Relaxed surfaces of PF6NO (P1)

Miller indices refer to the conventional cell with roughly a = 4.7 Å, b = 4.8 Å, c = 4.8 Å, alpha = 90.2°, beta = 103.8°, gamma = 104.2°. A slab's termination, or an adsorbate's site, needn't be the most stable one. Unless it was free, the lattice is the bulk crystal's, which may come from another functional.

A (1-10) slab (18 F, 3 N, 3 O and 3 P atoms), relaxed in r2SCAN+rVV10 with the first 9 atoms held:
27
Lattice="4.7647 0 0 -1.1363 5.7555 0 0 0 23.4268" pbc="T T F"
F 4.536 0.256 10.54
F 1.329 5.042 10.657
O 0.897 2.38 11.418
F 3.156 3.9 11.397
P 2.519 5.364 11.712
F 3.007 1.049 12.032
N 0.385 2.809 12.254
F -1.074 5.655 12.774
F 1.614 4.69 12.887
F -0.266 3.35 6.827
F 2.455 2.331 6.944
O 0.828 5.5 7.619
F 4.304 1.22 7.676
P 3.62 2.68 7.98
F 2.943 4.108 8.319
N 1.485 0.129 8.495
F 0.018 2.987 9.06
F 2.736 1.977 9.171
F 3.438 2.966 14.328
F 1.409 1.926 14.426
O -0.235 5.118 15.067
F 3.27 0.838 15.177
P 2.571 2.285 15.494
F 1.858 3.704 15.812
N -0.722 5.434 15.965
F 3.714 2.62 16.563
F 1.684 1.562 16.651

A (10-1) slab (18 F, 3 N, 3 O and 3 P atoms), relaxed in r2SCAN+rVV10 with the first 9 atoms held:
27
Lattice="4.8256 0 0 1.1698 5.7382 0 0 0 23.6759" pbc="T T F"
F 2.991 0.93 10.504
F 1.34 5.673 10.998
O 2.013 3.259 11.519
F 4.215 4.604 11.505
P 3.682 0.305 11.838
F 4.294 1.77 12.173
N 1.643 2.917 12.462
F 2.35 0.704 12.686
F 5.524 5.436 13.172
F 4.106 3.688 6.865
F 1.281 2.651 7.275
O 1.914 0.194 7.75
F 4.15 1.609 7.845
P 4.821 3.042 8.14
F 5.48 4.499 8.492
N 2.763 5.629 8.725
F 3.525 3.465 9.054
F 0.695 2.421 9.469
F 3.045 3.976 14.288
F 5.035 2.938 14.72
O 0.853 0.493 15.107
F 3.062 1.918 15.296
P 3.758 3.343 15.6
F 4.42 4.804 15.912
N 0.504 0.231 16.082
F 2.467 3.797 16.487
F 4.451 2.723 16.906

A (011) slab (24 F, 4 N, 4 O and 4 P atoms), relaxed in r2SCAN+rVV10 with the first 16 atoms held:
36
Lattice="4.7215 0 0 0.0488 6.7908 0 0 0 25.9683" pbc="T T F"
F 2.857 2.097 10.703
F 2.357 4.308 10.925
N 1.938 6.677 11.26
P 3.588 3.361 11.411
O 0.915 6.781 11.552
F 0.092 2.419 11.87
F 4.312 4.63 12.082
F 2.824 3.051 12.785
F 3.165 0.237 13.184
F 1.724 5.457 13.885
F 1.175 0.878 14.107
N 0.756 3.247 14.441
P 2.455 6.722 14.592
O 4.454 3.351 14.734
F 3.68 5.78 15.052
F 3.13 1.2 15.264
F 0.753 0.321 6.859
F 4.017 5.539 7.541
F 3.495 0.99 7.79
N 3.234 3.298 8.094
P 0.01 0.012 8.225
O 2.184 3.398 8.289
F 1.265 5.832 8.707
F 0.744 1.271 8.941
F 4.013 6.491 9.616
F 4.356 3.67 10.006
F 1.702 6.411 15.972
F 1.965 3.578 16.375
F 0.436 2.047 17.084
F 4.717 4.276 17.294
N 4.245 6.596 17.34
P 1.216 3.294 17.808
O 3.362 6.676 17.939
F 2.41 2.317 18.226
F 1.964 4.57 18.434
F 0.443 3.019 19.161

A (01-1) slab (24 F, 4 N, 4 O and 4 P atoms), relaxed in r2SCAN+rVV10 with the first 14 atoms held:
36
Lattice="4.7215 0 0 -2.4064 6.364 0 0 0 26.3742" pbc="T T F"
F 1.599 5.061 11.192
N -0.468 3.406 11.406
P 0.049 0.074 11.487
O 3.23 3.114 11.513
F 0.807 1.486 11.778
F 3.539 0.569 12.429
F -1.634 5.78 12.764
F 0.5 3.987 13.61
F 2.456 2.823 13.946
F 0.466 1.916 14.587
N 3.12 0.261 14.802
P 1.231 3.293 14.882
O -0.309 6.333 14.909
F 1.989 4.705 15.173
F 0.46 3.93 6.815
F 2.414 2.762 7.119
F 0.434 1.839 7.774
P 1.199 3.228 8.046
N 3.087 0.161 8.098
O -0.345 6.238 8.207
F 1.968 4.66 8.353
F -0.015 3.719 9.027
F 1.936 2.58 9.332
F 4.039 0.77 10.211
F -1.132 5.969 10.551
F -0.006 3.789 15.821
F 1.952 2.637 16.157
F 4.076 0.801 16.993
F -1.109 6.015 17.341
N -0.423 3.46 18.133
F 1.632 5.123 18.053
P 0.092 0.152 18.303
O 3.278 3.161 18.253
F 0.871 1.587 18.512
F 3.623 0.694 19.221
F -1.557 5.897 19.561
